Relaxed surfaces of N3Nb2Mg7O6 (P-3m1)

Miller indices refer to the conventional cell with roughly a = 3.0 Å, c = 22.2 Å. A slab's termination, or an adsorbate's site, needn't be the most stable one. Unless it was free, the lattice is the bulk crystal's, which may come from another functional.

A (01-16) slab (35 Mg, 15 N, 10 Nb and 30 O atoms), relaxed in r2SCAN with the first 18 atoms held:
90
Lattice="3.0366 0 0 0 27.1968 0 0 0 23.5216" pbc="T T F"
N 1.518 4.589 11.732
Mg 0 6.18 11.674
O 1.518 7.674 11.686
Mg 0 9.163 11.702
O 1.518 10.654 11.716
Mg 0 12.144 11.731
O 1.518 13.634 11.746
Nb 0 0.022 11.756
N 1.518 1.526 11.761
Nb 0 3.03 11.766
Mg 0 15.124 11.761
O 1.518 16.614 11.776
Mg 0 18.104 11.79
O 1.518 19.595 11.805
Mg 0 21.085 11.82
O 1.518 22.574 11.835
Mg 0 24.068 11.848
N 1.518 25.66 11.79
N 1.518 25.544 7.092
O 1.518 4.643 7.444
N 1.518 22.599 7.445
N 1.518 1.447 7.46
Mg 0 3.134 7.458
Mg 0 6.164 7.506
O 1.518 7.661 7.481
Mg 0 9.164 7.543
O 1.518 10.655 7.518
O 1.518 13.634 7.55
Nb 0 24.059 7.548
Nb 0 27.04 7.513
Mg 0 12.149 7.578
Mg 0 15.12 7.608
O 1.518 16.599 7.579
Mg 0 18.077 7.63
O 1.518 19.546 7.593
Mg 0 21.019 7.575
Nb 1.518 25.634 9.448
Nb 1.518 1.527 9.629
N 0 3.073 9.606
Mg 1.518 4.675 9.557
O 0 6.171 9.575
Mg 1.518 7.665 9.586
O 0 9.156 9.614
Mg 1.518 10.652 9.623
O 0 12.14 9.647
N 0 24.071 9.592
N 0 27.179 9.557
Mg 1.518 13.632 9.656
O 0 15.118 9.679
Mg 1.518 16.605 9.686
O 0 18.09 9.706
Mg 1.518 19.571 9.698
O 0 21.055 9.714
Mg 1.518 22.504 9.714
Mg 1.518 7.744 13.807
O 0 9.193 13.808
Mg 1.518 10.678 13.823
O 0 12.158 13.815
Mg 1.518 13.643 13.836
O 0 15.13 13.843
Nb 1.518 1.525 13.892
N 0 6.177 13.929
Mg 1.518 16.617 13.865
O 0 18.108 13.875
Mg 1.518 19.596 13.898
O 0 21.092 13.908
Mg 1.518 22.583 13.936
O 0 24.077 13.947
N 0 27.175 13.915
N 0 3.069 13.965
Mg 1.518 25.573 13.965
Nb 1.518 4.614 14.074
Mg 0 9.229 15.946
O 1.518 10.702 15.928
Mg 0 12.172 15.891
O 1.518 13.649 15.942
Mg 0 15.128 15.913
Mg 0 18.1 15.944
Nb 0 3.208 16.008
Nb 0 6.189 15.973
O 1.518 16.614 15.972
O 1.518 19.594 16.004
Mg 0 21.084 15.978
O 1.518 22.587 16.04
Mg 0 24.084 16.015
N 1.518 1.604 16.062
N 1.518 7.649 16.077
O 1.518 25.605 16.078
Mg 0 27.114 16.063
N 1.518 4.704 16.43
